Relaxed structures: InAs0.625P0.375/In0.75Al0.25As on InP(001)

Each layer is strained to the substrate's lattice, and an alloy is one quasirandom cell.

A superlattice of the two layers (Al5As41In43P7), relaxed in r2SCAN:
96
Lattice="8.3226 0 0 0 8.3226 0 0 0 36.6603" pbc="T T T"
In 0.006 4.181 0.785
In 4.156 4.165 0.773
In 0.005 8.302 0.755
In 4.156 8.317 0.78
As 2.087 4.174 2.343
As 6.237 4.176 2.331
As 2.077 8.307 2.349
As 6.246 8.306 2.338
In 2.08 2.087 3.891
In 6.245 2.087 3.881
In 2.118 6.233 3.934
In 6.206 6.233 3.928
As 4.165 2.101 5.45
P 4.164 6.217 5.438
As 8.321 2.106 5.455
As -0.001 6.218 5.456
In 4.163 8.272 6.918
In 0 0 6.976
In 4.163 4.209 7.007
In 0 4.164 7.064
P 2.097 4.178 8.508
P 6.226 4.178 8.509
As 2.1 8.307 8.504
As 6.224 8.307 8.505
In 2.125 2.12 9.997
In 6.198 2.12 9.997
In 2.081 6.203 10.045
In 6.242 6.203 10.045
As 0 2.079 11.521
P 4.162 2.09 11.508
P 0 6.236 11.514
P 4.162 6.229 11.507
In -0.001 4.207 13.03
In 4.163 4.16 12.979
In -0.001 8.269 13.046
In 4.163 8.32 12.96
As 2.098 4.175 14.556
As 6.226 4.175 14.56
As 2.117 8.3 14.578
As 6.206 8.301 14.583
In 2.1 2.09 16.104
In 6.224 2.091 16.112
In 2.151 6.221 16.159
In 6.173 6.222 16.163
As 0.005 2.079 17.647
As 0.003 6.243 17.635
As 4.157 2.185 17.712
P 4.16 6.138 17.722
Al 4.157 4.21 19.115
In 4.156 8.284 19.113
In 0.006 4.168 19.205
In 0.007 8.317 19.203
As 2.217 4.187 20.622
As 6.108 4.177 20.601
As 2.118 8.303 20.721
As 6.207 8.314 20.699
In 2.161 2.108 22.209
In 6.164 2.109 22.2
In 6.177 6.219 22.231
In 2.153 6.219 22.279
As 8.319 2.095 23.652
As 8.304 6.234 23.72
As 4.167 2.085 23.892
As 4.192 6.242 23.941
In 8.293 0.029 25.243
In 8.294 4.138 25.246
Al 4.18 0.022 25.257
Al 4.182 4.143 25.254
As 2.178 4.159 26.636
As 2.185 0.004 26.659
As 6.135 4.059 26.733
As 6.125 0.105 26.755
In 2.137 2.096 28.216
Al 6.184 2.097 28.209
In 2.144 6.229 28.208
In 6.183 6.23 28.203
As 8.22 2.083 29.578
As 0.001 6.244 29.674
As 4.267 2.181 29.753
As 4.165 6.145 29.854
In 8.299 0.029 31.193
Al 4.181 4.136 31.248
In 8.302 4.137 31.198
In 4.18 0.029 31.253
As 2.167 4.13 32.657
As 6.154 4.152 32.703
As 2.06 0.024 32.754
As 6.26 0.007 32.802
In 2.085 2.104 34.312
In 6.239 2.106 34.328
In 2.096 6.214 34.252
In 6.229 6.214 34.307
As 0.016 6.221 35.833
As 0.006 2.098 35.884
As 4.157 2.08 35.885
As 4.146 6.24 35.863
